Relaxed surfaces of CdSiAg2S4 (I-42m)

Miller indices refer to the conventional cell with roughly a = 5.6 Å, c = 11.3 Å. A slab's termination, or an adsorbate's site, needn't be the most stable one. Unless it was free, the lattice is the bulk crystal's, which may come from another functional.

A (001) slab (6 Ag, 3 Cd, 12 S and 3 Si atoms), relaxed in r2SCAN:
24
Lattice="5.5483 0 0 0 5.5483 0 0 0 31.7664" pbc="T T F"
Ag 0 2.774 8.298
S 1.818 1.38 8.755
S 3.73 4.168 8.755
Cd 0 0 10.036
Si 2.774 2.774 10.091
S 4.032 1.613 11.384
S 1.516 3.936 11.384
Ag 2.774 0 12.903
Ag 0 2.774 13.07
S 1.228 1.183 14.59
S 4.32 4.366 14.59
Si 0 0 15.883
Cd 2.774 2.774 15.883
S 4.32 1.183 17.176
S 1.228 4.366 17.176
Ag 0 2.774 18.696
Ag 2.774 0 18.864
S 1.516 1.613 20.382
S 4.032 3.936 20.382
Cd 0 0 21.731
Si 2.774 2.774 21.676
S 3.73 1.38 23.012
S 1.818 4.168 23.012
Ag 0 2.774 23.468

A (001) slab (6 Ag, 3 Cd, 12 S and 3 Si atoms), relaxed in r2SCAN with the first 8 atoms held:
24
Lattice="5.5483 0 0 0 5.5483 0 0 0 30.1641" pbc="T T F"
Ag 2.774 0 12.989
Ag 0 2.774 12.989
S 1.568 1.568 14.591
S 3.98 3.98 14.591
Cd 0 0 15.883
Si 2.774 2.774 15.883
S 3.98 1.568 17.175
S 1.568 3.98 17.175
Ag 2.774 0 7.235
Ag 0 2.774 7.235
S 1.202 1.202 8.741
S 4.346 4.346 8.741
Si 0 0 10.085
Cd 2.774 2.774 10.083
S 4.34 1.208 11.348
S 1.208 4.34 11.348
Ag 2.774 0 18.868
Ag 0 2.774 18.868
S 1.225 1.225 20.357
S 4.323 4.323 20.357
Si 0 0 21.68
Cd 2.774 2.774 21.859
S 4.375 1.174 22.95
S 1.174 4.375 22.95
